Relaxed structures: Os3Mo on amorphous HfO2

The learned potential PET-MAD made the oxide and the electrode by melting and quenching. DFT then relaxed the atoms toward forces of 0.1 eV/Å.

A periodic stack of oxide and electrode (Hf42Mo21O84Os63), relaxed in r2SCAN:
210
Lattice="10.5 0 0 0 10.5 0 0 0 26.9654" pbc="T T T"
Hf 1.065 1.758 0.191
Hf 5.873 4.317 0.186
O 7.692 5.521 0.276
Hf 7.559 1.362 0.545
Hf 10.166 9 0.5
O 9.443 2.429 0.835
O 0.788 0.049 1.214
O 8.6 10.125 1.317
O 6.029 0.224 1.378
O 6.839 7.755 1.516
O 1.241 8.148 1.478
O 6.42 2.805 1.574
O 3.586 10.127 1.617
O 2.026 5.576 1.746
O 9.77 4.974 1.759
O 9.375 7.582 1.885
O 1.289 2.755 2.012
O 5.821 5.152 2.09
Hf 7.822 5.862 2.309
Hf 0.591 6.601 2.659
Hf 2.029 9.611 2.733
O 4.084 2.071 2.769
Hf 7.91 8.859 2.806
Hf 9.798 3.181 2.911
Hf 5.069 0.333 3.16
Hf 5.574 3.553 3.424
O 8.02 4.219 3.5
O 9.298 1.416 3.55
Hf 2.302 2.578 3.671
O 1.468 0.727 3.876
O 7.48 6.976 3.892
O 1.627 7.907 3.952
O 3.675 9.629 4.036
O 6.562 9.708 3.975
O 9.917 6.276 4.337
O 6.093 1.822 4.41
O 0.658 3.562 4.426
O 3.754 3.856 4.442
O 9.177 9.069 4.609
Hf 10.089 0.46 5.117
O 4.174 6.465 5.12
O 6.241 4.435 5.291
Hf 8.159 5.477 5.396
Hf 3.269 8.104 5.413
O 8.125 0.645 5.944
O 8.727 3.453 5.943
Hf 10.449 7.701 5.915
Hf 7.186 9.15 5.895
O 0.984 9.579 5.94
O 5.137 8.932 6.129
Hf 6.99 2.447 6.2
Hf 4.268 4.821 6.225
O 7.738 7.254 6.379
O 0.55 1.595 6.473
O 1.789 7.109 6.477
Hf 0.354 3.598 6.678
O 9.95 5.604 6.671
O 5.006 2.885 6.947
O 2.317 4.32 6.868
Mo 1.341 10.332 7.885
Os 7.659 0.294 8.003
Mo 4.699 8.681 8.016
Os 2.242 7.942 8.249
Os 9.773 8.7 8.445
Mo 7.389 7.483 8.517
Mo 9.392 5.675 8.583
Os 7.046 4.765 8.829
Os 4.869 6.241 8.783
Mo 4.753 3.006 8.852
Mo 2.561 4.555 8.941
Os 2.334 1.907 9.353
Mo 8.173 2.452 9.373
Os 0.097 3.418 9.423
Os 10.237 0.594 9.573
Os 5.804 0.593 9.808
Os 7.978 9.591 10.073
Os 3.373 9.895 10.091
Os 5.584 8.435 10.284
Os 3.107 7.154 10.498
Os 0.959 8.63 10.458
Os 0.793 5.848 10.559
Os 9.11 7.31 10.681
Os 8.794 4.604 10.924
Os 6.645 6.101 10.967
Os 6.362 3.271 11.091
Os 4.236 4.855 11.123
Mo 4.015 1.83 11.353
Os 1.867 3.456 11.468
Os 1.573 0.631 11.637
Os 9.923 2.201 11.721
Mo 7.467 0.903 11.965
Os 9.687 9.94 11.969
Os 7.272 8.477 12.318
Os 5.088 10.067 12.254
Os 4.835 7.16 12.508
Os 2.686 8.822 12.524
Os 2.428 5.912 12.727
Os 0.291 7.443 12.774
Os 0.053 4.649 12.961
Os 8.369 6.148 13.07
Os 8.107 3.354 13.243
Os 5.956 4.876 13.29
Os 5.675 2.046 13.466
Mo 3.513 3.636 13.557
Os 3.278 0.691 13.769
Os 1.117 2.308 13.793
Os 9.217 0.974 14.075
Os 0.876 9.861 14.067
Os 8.994 8.671 14.292
Os 6.788 10.178 14.372
Os 6.598 7.284 14.665
Mo 4.425 8.85 14.658
Os 4.18 6.03 14.886
Mo 1.971 7.557 14.97
Os 1.766 4.733 15.175
Mo 10.067 6.211 15.176
Os 9.872 3.497 15.352
Os 7.624 4.958 15.432
Mo 7.449 2.171 15.551
Mo 5.218 3.626 15.799
Os 2.833 2.292 15.879
Os 5.012 0.829 15.957
Mo 0.442 1.09 16.125
Os 2.624 10.066 16.175
Mo 8.424 10.104 16.448
Os 0.184 8.848 16.542
Os 8.367 7.422 16.733
Os 6.005 8.671 16.845
Mo 5.951 6.138 17.035
Os 3.621 7.578 17.097
Os 3.425 4.956 17.162
Os 1.119 6.322 17.328
Os 9.376 4.897 17.436
Mo 1.14 3.557 17.475
Os 9.066 2.299 17.585
Os 6.874 3.706 17.811
Os 6.619 1.234 17.98
Os 4.348 2.396 17.956
Os 2.059 1.027 18.193
Os 4.395 10.22 18.175
Mo 1.805 8.748 18.442
Mo 9.994 0.204 18.551
Os 7.525 9.512 18.66
O 6.509 5.245 19.201
Hf 6.771 7.089 19.985
O 4.97 7.517 20.448
O 2.361 2.187 20.531
O 8.155 8.633 20.457
O 1.387 8.762 20.474
O 9.971 0.067 20.677
Hf 1.625 0.372 20.835
O 8.997 4.02 20.806
O 6.9 1.895 20.93
Hf 7.04 3.939 20.869
O 9.956 6.652 20.956
O 6.004 9.973 21.319
Hf 7.943 0.224 21.353
O 4.867 3.363 21.353
Hf 10.043 8.495 21.432
O 3.536 10.413 21.381
O 2.149 5.274 21.528
Hf 0.041 4.91 21.619
O 6.964 6.001 21.72
Hf 5.111 1.295 21.827
Hf 2.941 3.432 21.948
Hf 4.419 8.713 21.888
O 0.84 3.14 22.467
O 1.124 0.32 22.84
O 8.79 1.477 22.891
O 7.25 3.831 22.917
O 8.362 9.357 22.891
O 3.722 1.931 23.272
O 4.582 6.468 23.312
O 2.828 8.235 23.255
O 0.216 8.294 23.322
O 6.363 0.998 23.422
Hf 2.45 6.14 23.396
O 0.394 5.722 23.49
O 5.136 9.308 23.643
Hf 10.482 1.87 23.687
Hf 6.502 5.634 23.674
O 2.945 4.269 23.963
Hf 7.414 2.488 24.416
O 6.646 7.602 24.408
Hf 1.566 9.555 24.4
Hf 7.062 9.684 24.353
O 9.402 3.135 24.83
O 5.702 3.962 24.813
O 8.3 5.773 24.803
Hf 9.894 7.046 24.78
Hf 4.448 7.84 24.966
Hf 3.977 2.839 25.104
O 0.598 0.765 25.356
O 2.706 6.625 25.4
O 7.856 0.669 25.602
O 3.252 9.471 25.595
O 0.619 8.515 25.773
O 8.649 8.408 25.912
O 5.452 1.674 26.018
O 5.365 6.298 26.168
O 5.76 9.088 26.177
O 0.075 5.992 26.324
O 2.944 1.567 26.442
O 7.509 3.226 26.371
O 0.96 3.66 26.408
Hf 7.026 7.364 26.548
Hf 9.369 4.272 26.555
O 3.827 4.132 26.774
Hf 2.107 5.268 26.817
Hf 4.446 0.096 26.852

A periodic stack of oxide and electrode (Hf42Mo21O84Os63), relaxed in r2SCAN:
210
Lattice="10.5 0 0 0 10.5 0 0 0 26.6401" pbc="T T T"
O 7.08 1.016 0.099
Hf 8.626 5.734 0.135
O 9.956 0.59 0.197
O 1.71 6.278 0.162
Hf 3.046 2.301 0.267
O 4.224 4.048 0.387
Hf 6.748 3.045 0.728
Hf 5.452 10.476 0.737
O 8.71 3.675 0.759
O 4.492 8.616 0.768
Hf 6.074 7.148 0.851
O 9.647 8.762 0.999
O 7.048 9.115 1.188
O 10.17 5.686 1.4
O 2.304 0.831 1.472
O 1.974 8.621 1.456
O 5.022 1.89 1.567
Hf 0.465 10.212 1.78
Hf 0.101 3.74 1.908
O 7.811 6.588 1.883
O 2.354 3.306 2.042
O 3.396 6.405 2.109
O 6.047 4.336 2.235
Hf 1.218 6.77 2.2
Hf 4.048 4.546 2.478
O 0.114 1.798 2.573
Hf 8.362 8.421 2.681
O 5.124 10.165 2.714
O 7.341 2.257 2.766
O 5.594 7.44 2.875
Hf 3.879 8.489 2.928
O 9.217 10.291 3.086
O 1.109 5.032 3.317
O 10.257 7.821 3.29
Hf 2.218 1.704 3.502
Hf 5.523 1.489 3.631
O 9.26 3.677 3.732
O 1.29 10.298 3.724
Hf 7.27 4.346 3.84
Hf 8.911 1.566 3.989
O 4.011 3.004 3.957
O 2.26 7.645 3.988
O 5.22 5.316 4.325
O 3.688 0.58 4.403
O 7.364 8.682 4.394
O 7.037 0.671 4.683
O 1.19 2.561 4.93
O 7.83 5.974 4.878
Hf 0.694 8.763 4.865
Hf 6.033 7.135 4.973
O 4.396 8.429 5.036
O 6.363 3.172 5.128
Hf 0.866 4.461 5.265
O 2.835 4.975 5.609
O 0.658 6.724 5.689
Hf 4.623 3.963 5.941
O 9.122 1.096 6.024
O 9.524 8.777 6.008
Hf 2.926 7.004 6.063
Hf 7.627 9.884 6.138
O 2.206 9.125 6.229
Hf 3.871 10.398 6.271
O 9.729 4.627 6.403
Hf 9.183 6.616 6.403
O 3.984 2.004 6.569
O 4.838 6.345 6.587
O 7.219 7.762 6.596
O 5.694 10.054 6.893
Mo 9.252 1.616 7.987
Os 9.932 8.857 8.132
Os 0.369 4.535 8.229
Os 2.081 9.513 8.389
Mo 3.556 2.221 8.5
Os 7.428 7.69 8.541
Os 1.653 7.001 8.567
Mo 4.808 6.653 8.682
Mo 2.872 4.643 8.755
Os 5.435 3.902 9.087
Mo 5.347 10.172 9.084
Os 7.049 1.719 9.187
Os 8.492 3.945 9.188
Os 9.565 6.476 9.23
Mo 8.064 9.877 9.51
Os 0.123 0.309 9.7
Mo 1.008 2.673 9.684
Os 6.93 5.809 10.152
Os 2.699 0.431 10.328
Os 5.94 8.175 10.546
Os 0.517 8.387 10.522
Mo 3.089 7.664 10.603
Os 4.856 1.833 10.713
Os 1.264 5.551 10.715
Os 9.01 2.025 11.006
Os 4.459 5.519 11.045
Os 6.89 3.473 11.206
Os 2.892 3.399 11.327
Mo 8.487 7.705 11.364
Os 9.094 5.197 11.627
Os 4.726 9.943 11.687
Os 9.158 10.116 11.906
Os 0.373 3.472 12.088
Mo 0.901 0.857 12.217
Os 6.931 0.97 12.18
Os 2.381 9.298 12.537
Os 0.659 7.144 12.815
Mo 6.682 5.802 12.866
Os 2.645 5.548 13.031
Mo 4.951 3.679 13.072
Os 4.619 7.38 13.088
Os 6.886 8.913 13.063
Os 3.866 1.381 13.195
Mo 8.151 3.155 13.504
Os 8.794 7.154 13.838
Mo 2.156 3.258 13.97
Os 0.077 9.408 14.052
Os 8.379 0.374 14.244
Os 10.243 4.92 14.278
Os 10.386 2.185 14.368
Os 4.479 9.614 14.385
Os 6.09 1.789 14.575
Os 2.531 7.803 14.572
Mo 2.066 0.315 14.898
Os 6.406 7.313 15.105
Os 6.411 4.35 15.233
Mo 4.318 5.781 15.308
Os 0.24 7.184 15.585
Mo 3.987 2.726 15.769
Os 8.617 8.79 15.803
Os 1.89 5.045 15.88
Mo 6.488 10.087 15.955
Os 8.315 2.333 16.101
Mo 8.384 5.831 16.225
Os 10.176 0.397 16.281
Os 1.48 2.423 16.473
Os 3.656 0.127 16.907
Os 4.729 8.344 16.902
Os 10.145 4.271 17.024
Os 2.113 8.463 16.99
Os 5.9 1.828 17.323
Os 6.178 6.163 17.521
Os 3.349 6.335 17.68
Os 4.63 4.126 17.751
Os 10.098 8.768 17.807
Mo 8.058 0.46 17.948
Mo 7.42 3.774 18.025
Os 0.768 6.439 17.96
Os 1.457 0.248 18.092
Os 7.439 8.226 18.051
Os 10.027 2.061 18.185
Os 2.089 4.104 18.375
Os 3.627 1.924 18.59
Os 5.573 10.182 18.609
O 10.318 6.438 19.717
O 7.683 3.972 19.925
Hf 8.215 6.084 19.915
O 2.405 0.777 19.975
O 7.893 8.069 20.059
Hf 1.11 2.32 20.539
O 1.792 4.216 20.606
O 5.448 9.995 20.648
O 4.458 2.976 21.146
Hf 7.432 9.727 21.052
Hf 4.059 0.873 21.231
O 6.627 5.961 21.163
O 9.93 2.679 21.372
Hf 6.178 4.112 21.375
Hf 0.867 6.002 21.396
O 9.292 10.457 21.596
O 9.332 5.795 21.849
O 2.919 6.178 21.828
O 2.984 9.824 22.237
O 2.347 2.074 22.34
O 0.869 7.857 22.366
O 6.98 0.802 22.477
Hf 3.079 4.065 22.502
O 7.559 3.393 22.639
Hf 8.82 1.704 22.656
O 7.965 8.521 22.692
Hf 3.075 7.869 22.934
O 4.965 4.598 23.063
O 1.069 4.804 23.115
Hf 10.026 9.183 23.052
O 5.015 7.859 23.241
O 4.596 1.095 23.295
Hf 8.816 4.831 23.459
O 0.472 0.411 23.707
Hf 2.791 0.468 23.976
O 9.667 3.076 24.089
O 7.148 5.73 24.108
Hf 6.751 7.748 24.075
Hf 6.264 1.042 24.482
O 2.499 6.671 24.502
O 8.5 0.845 24.59
O 3.115 3.982 24.666
O 2.759 9.13 24.807
O 9.516 8.743 24.854
Hf 5.138 4.722 25.106
O 9.824 5.573 25.128
O 6.462 9.594 25.131
Hf 1.367 5.076 25.153
Hf 10.447 1.728 25.309
O 6.176 2.958 25.29
O 1.931 1.543 25.402
O 4.353 0.865 25.854
O 4.789 6.662 25.87
O 7.568 7.458 26.048
Hf 2.997 7.716 26.24
Hf 8.444 9.69 26.226
O 0.859 3.427 26.52
O 6.655 5.092 26.633

A periodic stack of oxide and electrode (Hf42Mo21O84Os63), relaxed in r2SCAN:
210
Lattice="10.5 0 0 0 10.5 0 0 0 26.6099" pbc="T T T"
O 5.324 3.665 0.026
O 4.682 9.241 0.018
Hf 0.657 4.016 0.305
Hf 0.99 0.431 0.379
O 6.692 5.691 0.377
O 0.457 8.988 0.351
O 9.103 0.402 0.591
Hf 4.586 5.6 0.599
O 9.261 7.174 0.568
O 7.257 8.993 0.582
O 3 7.24 0.697
Hf 7.611 3.877 0.84
O 5.4 1.212 1.131
Hf 3.671 2.676 1.053
Hf 0.902 7.142 1.095
Hf 7.437 7.249 1.443
O 2.362 9.96 1.737
O 9.552 3.271 1.775
O 1.75 3.059 1.884
O 0.586 5.387 2
Hf 3.925 8.748 1.969
O 5.371 7.143 2.133
O 4.19 4.484 2.189
O 0.487 0.807 2.36
O 7.288 2.548 2.427
Hf 9.017 1.174 2.462
O 7.201 5.22 2.825
O 3.893 2.074 3.026
O 0.332 8.02 2.972
O 7.526 0.037 3.18
Hf 5.794 1.281 3.171
O 4.862 9.968 3.193
Hf 0.477 3.674 3.434
O 7.977 7.668 3.376
Hf 1.245 9.791 3.52
O 2.963 8.358 3.724
O 9.287 2.476 4.091
Hf 3.8 3.862 4.07
Hf 6.069 6.528 4.147
Hf 7.782 3.879 4.286
O 9.591 4.991 4.324
Hf 9.739 6.974 4.324
O 2.002 4.754 4.403
O 9.811 10.39 4.444
O 5.83 3.08 4.484
O 4.383 5.708 4.769
O 2.374 0.027 5.007
O 6.004 8.317 4.994
Hf 7.752 9.461 4.96
O 0.984 2.406 5.102
O 5.961 0.473 5.177
Hf 4.231 9.531 5.169
O 7.096 5.463 5.532
O 0.781 7.216 5.617
O 3.744 2.857 5.847
Hf 2.511 6.267 5.801
O 8.893 7.981 5.799
Hf 9.604 1.507 5.927
O 7.825 2.692 6.077
O 3.596 7.945 6.242
Hf 2.254 1.553 6.44
Hf 5.557 2.059 6.395
O 8.238 0.096 6.547
O 4.103 0.474 6.786
O 0.504 1.022 7.275
Mo 6.901 5.75 7.613
Mo 10.424 7.323 7.564
Os 8.131 3.313 8.024
Mo 4.215 7.465 8.071
Os 1.946 5.532 8.345
Mo 7.844 0.028 8.544
Os 9.882 5.059 8.604
Os 3.108 3.257 8.681
Os 4.784 5.07 8.695
Os 6.402 8.498 8.68
Os 3.935 0.891 8.867
Mo 6.035 2.703 9.118
Os 1.681 8.158 9.109
Os 10.28 1.537 9.179
Os 8.405 7.146 9.193
Os 9.968 9.403 9.534
Os 4.04 9.055 9.939
Os 7.191 4.891 10.07
Os 1.805 0 10.161
Os 5.929 0.351 10.227
Os 1.074 3.793 10.261
Os 3.317 6.5 10.338
Os 9.146 3.336 10.6
Mo 0.613 6.3 10.627
Os 8.553 0.902 10.948
Mo 5.885 7.035 10.871
Os 3.032 2.308 10.999
Os 7.639 8.941 11.089
Mo 4.792 4.468 11.398
Os 6.528 2.549 11.528
Os 8.56 6.451 11.714
Os 0.503 1.58 11.803
Os 2.352 8.4 11.826
Os 10.148 8.487 11.813
Os 2.363 4.895 12.303
Os 4.941 9.233 12.355
Os 2.772 0.332 12.681
Os 10.248 4.583 12.681
Os 4.247 6.758 12.81
Os 6.857 4.914 12.862
Os 6.521 0.491 12.988
Os 8.565 2.646 13.044
Os 4.556 2.276 13.079
Mo 8.9 10.178 13.267
Os 6.942 7.691 13.401
Os 2.08 2.742 13.557
Os 1.254 6.828 13.568
Os 0.756 9.554 13.796
Os 9.338 6.537 14.246
Os 4.435 4.651 14.263
Os 3.186 8.701 14.305
Os 10.367 1.731 14.633
Mo 6.532 3.029 14.727
Mo 4.749 0.315 14.888
Os 9.096 4.168 15.108
Mo 1.2 4.493 15.106
Os 7.733 0.664 15.349
Os 6.847 5.692 15.299
Os 2.159 0.452 15.382
Mo 5.132 7.494 15.512
Os 3.653 2.622 15.665
Mo 7.913 8.553 15.662
Os 2.734 6.436 15.781
Os 0.389 7.868 15.868
Os 10.088 10.216 16.169
Os 8.951 6.424 16.84
Mo 4.962 4.765 16.87
Os 5.951 9.693 16.89
Mo 1.162 2.116 17.017
Os 9.001 2.183 16.97
Os 6.122 2.111 17.086
Os 3.033 8.649 17.095
Os 7.484 4.269 17.32
Os 10.406 4.338 17.296
Os 3.736 0.611 17.422
Os 2.459 4.354 17.535
Os 6.603 7.015 17.719
Os 1.169 6.689 17.942
Mo 1.345 10.243 18.036
Mo 7.939 0.092 18.101
Mo 9.424 8.485 18.18
Os 3.749 6.553 18.372
Mo 4.122 2.716 18.513
Mo 4.887 8.768 18.83
O 7.681 0.694 20.05
O 1.314 10.314 20.005
Hf 6.011 5.607 20.076
O 0.786 6.201 20.089
O 9.733 8.282 20.171
Hf 2.16 4.699 20.272
O 4.046 5.325 20.294
O 4.7 10.123 20.267
O 4.256 2.241 20.44
Hf 1.406 8.255 20.388
O 6.676 3.498 20.696
O 1.653 2.759 20.791
Hf 2.704 0.976 21.035
Hf 6.033 1.45 21.159
O 7.607 5.758 21.325
Hf 8.541 9.653 21.263
O 9.857 4.271 21.393
Hf 9.616 6.415 21.422
O 5.553 7.289 21.505
O 2.662 9.165 21.839
O 6.625 10.07 22.048
Hf 4.815 9.11 22.062
O 0.608 7.57 22.169
Hf 7.935 3.884 22.256
O 8.281 7.926 22.273
O 10.082 10.115 22.334
O 2.042 4.801 22.433
O 4.242 0.716 22.505
Hf 0.679 3.226 22.63
O 1.755 1.423 22.914
O 6.674 2.302 22.936
Hf 6.869 6.893 23.232
O 9.309 2.579 23.34
O 9.061 5.609 23.309
Hf 0.941 9.097 23.52
O 6.613 4.824 23.666
O 5.294 8.289 23.911
O 3.833 3.321 24.146
O 2.304 7.2 24.145
Hf 3.257 1.258 24.302
Hf 2.528 5.158 24.451
Hf 5.78 3.171 24.607
O 0.947 3.903 24.556
O 10.189 8.007 24.625
O 2.683 9.768 24.591
O 5.181 1.169 24.954
O 7.762 7.365 25.004
O 7.819 10.439 25.002
O 0.012 10.496 25.009
Hf 9.122 1.549 25.056
Hf 9.427 6.172 25.14
O 4.356 6.073 25.24
Hf 3.755 8.064 25.182
O 7.455 2.489 25.902
O 0.848 5.974 26
Hf 9.06 9.084 25.969
Hf 6.174 0.078 26.309
O 2.71 1.436 26.317
O 0.125 2.177 26.255
O 9.119 4.529 26.262
O 2.802 4.352 26.53

A periodic stack of oxide and electrode (Hf42Mo21O84Os63), relaxed in r2SCAN:
210
Lattice="10.5 0 0 0 10.5 0 0 0 26.4931" pbc="T T T"
Hf 7.845 4.565 0.041
Hf 5.251 6.594 0.248
Hf 5.178 1.678 0.279
O 1.445 10.411 0.547
O 9.418 7.075 0.798
O 6.512 8.327 0.889
O 3.997 0.069 0.961
O 1.461 7.673 0.968
O 3.93 2.941 1.249
O 3.581 5.664 1.244
O 3.981 8.132 1.394
O 9.863 1.693 1.473
O 1.472 4.247 1.468
O 6.558 5.344 1.465
O 6.413 0.824 1.645
O 8.919 4.214 1.651
O 9.159 9.347 1.705
Hf 8.345 0.545 2.238
Hf 5.406 9.459 2.313
Hf 2.339 0.273 2.366
Hf 0.053 3.324 2.551
Hf 10.216 7.762 2.636
O 1.733 2.039 2.661
Hf 3.121 3.714 2.907
Hf 3.072 6.999 2.865
Hf 7.526 4.764 3.255
O 1.231 9.422 3.348
O 1.133 6.516 3.419
O 8.843 6.477 3.391
O 7.085 9.725 3.513
O 3.918 10.311 3.542
O 4.018 5.359 3.671
O 4.777 7.981 3.745
O 6.36 3.243 3.772
O 8.983 0.958 4.041
O 9.207 3.67 4.139
O 1.438 4.028 4.147
O 3.736 2.588 4.44
O 9.665 8.572 4.592
O 6.728 5.978 4.729
O 2.829 7.158 5.109
O 0.96 1.417 5.193
Hf 8.376 7.071 5.341
Hf 0.605 9.905 5.33
Hf 1.31 5.685 5.388
Hf 4.207 9.216 5.392
Hf 7.624 10.402 5.362
Hf 5.576 2.419 5.452
Hf 4.665 5.955 5.522
O 5.612 0.245 5.589
Hf 9.613 2.37 5.69
O 7.572 1.973 5.98
Hf 2.337 2.78 6.026
O 9.928 6.055 6.052
O 2.433 9.733 6.148
O 2.953 4.764 6.163
O 9.51 0.244 6.331
O 5.56 4.29 6.334
O 5.157 7.723 6.351
O 7.61 8.671 6.354
O 0.522 3.686 6.484
O 4.043 2.114 6.86
Os 9.058 5.928 8.012
Os 7.893 2.409 8.071
Mo 6.222 4.276 8.188
Mo 9.985 0.06 8.294
Os 4.694 7.838 8.305
Mo 7.962 8.239 8.307
Mo 2.289 9.477 8.291
Os 0.041 3.32 8.534
Os 0.142 8.146 8.744
Mo 4.172 2.376 8.789
Os 1.627 1.308 9.109
Os 0.829 5.682 9.19
Os 7.302 0.364 9.295
Os 6.892 6.272 9.492
Os 3.217 6.387 9.481
Os 8.413 4.168 9.856
Os 2.396 3.813 10.023
Os 4.785 0.489 10.086
Os 6.151 8.709 10.123
Mo 9.408 1.644 10.23
Os 4.853 4.595 10.229
Os 3.495 8.823 10.455
Os 9.062 9.325 10.48
Os 6.512 2.545 10.605
Os 9.419 6.486 10.744
Mo 1.135 9.852 10.867
Os 0.094 3.908 11.223
Os 1.477 6.28 11.579
Os 1.539 1.772 11.68
Os 4.01 2.639 11.682
Mo 4.669 6.693 11.758
Os 6.909 0.119 11.861
Os 6.978 5.049 11.876
Mo 7.562 7.739 11.97
Os 8.37 2.916 12.43
Os 3.729 0.212 12.477
Mo 9.5 0.303 12.639
Os 2.542 8.227 12.844
Mo 2.202 4.29 12.942
Mo 10.346 8.074 12.904
Mo 9.477 5.277 13.131
Os 5.294 8.846 13.057
Os 5.849 2.11 13.337
Os 4.831 4.517 13.426
Os 1.322 10.389 13.482
Os 0.16 2.618 13.684
Os 6.64 6.548 14.005
Os 7.636 9.191 14.173
Os 8.077 1.308 14.421
Mo 3.267 2.003 14.393
Os 3.941 6.801 14.449
Os 7.288 4.068 14.493
Os 1.196 5.964 14.566
Os 3.482 9.724 14.951
Os 9.281 7.277 15.057
Os 5.674 0.456 15.207
Os 9.882 9.789 15.305
Mo 1.539 8.239 15.582
Os 5.623 8.325 15.607
Os 9.639 4.761 15.695
Os 3.515 4.702 15.781
Os 1.439 0.759 15.916
Mo 5.433 3.067 15.88
Os 1.324 3.472 15.927
Os 9.535 2.127 16.135
Os 7.283 5.999 16.366
Os 7.872 8.702 16.891
Os 3.796 7.147 17.115
Os 7.158 1.101 17.215
Os 3.683 1.276 17.185
Mo 1.433 5.806 17.254
Os 7.821 3.706 17.384
Os 10.421 8.217 17.405
Os 9.492 0.157 17.687
Os 5.292 9.77 17.697
Os 5.208 5.016 17.778
Mo 2.564 9.542 17.751
Os 2.737 3.819 18.141
Os 1.139 1.708 18.165
Mo 8.977 6.281 18.19
Os 6.167 7.322 18.249
Os 5.525 2.567 18.394
Mo 10.088 3.75 18.398
Mo 7.473 9.806 19.084
O 10.12 7.746 19.497
Hf 0.422 9.65 19.828
O 2.531 9.469 19.875
Hf 2.868 1.422 20.231
O 0.823 1.227 20.268
O 3.088 3.386 20.27
O 9.806 3.455 20.307
O 8.605 5.807 20.293
Hf 4.488 8.956 20.279
O 4.679 0.497 20.685
Hf 3.602 5.311 20.686
O 1.816 6.078 20.835
Hf 6.9 7.018 20.785
O 5.885 3.742 20.874
O 4.851 6.981 20.903
O 9.216 10.277 20.878
O 6.634 9.06 20.995
O 7.805 1.959 21.107
Hf 7.903 4.056 21.177
Hf 0.012 6.705 21.248
Hf 5.823 1.847 21.634
Hf 9.847 1.823 21.636
O 0.738 8.523 21.833
O 8.616 7.706 22.072
O 2.31 0.516 22.179
Hf 8.078 9.639 22.42
O 7.076 5.589 22.485
O 3.988 8.903 22.548
O 3.813 5.02 22.614
O 4.122 2.335 22.729
O 9.053 3.469 22.758
O 6.448 0.305 22.941
O 0.963 2.69 22.87
O 10.144 5.813 23.043
Hf 2.037 9.286 23.138
O 8.991 0.738 23.308
O 6.577 2.906 23.437
Hf 4.911 4.002 23.786
Hf 8.266 6.595 23.842
Hf 2.473 1.684 23.866
Hf 10.478 3.95 24.149
O 7.133 8.525 24.09
Hf 5.218 9.447 24.08
O 0.94 0.228 24.363
Hf 7.581 1.554 24.578
O 3.391 10.325 24.69
O 1.757 8.085 24.85
O 9.502 7.965 24.9
O 3.885 2.741 25.169
O 1.441 5.207 25.217
O 5.947 0.482 25.346
O 9.251 2.651 25.293
O 9.295 5.306 25.29
O 4.56 8.076 25.428
O 1.357 2.627 25.506
O 4.5 5.159 25.454
O 6.993 6.232 25.53
Hf 0.433 6.853 25.854
O 8.636 0.108 26.004
Hf 0.05 1.051 25.979
O 6.732 2.917 26.15
Hf 2.817 4.204 26.345
Hf 2.851 8.992 26.32
Hf 8.274 8.601 26.442
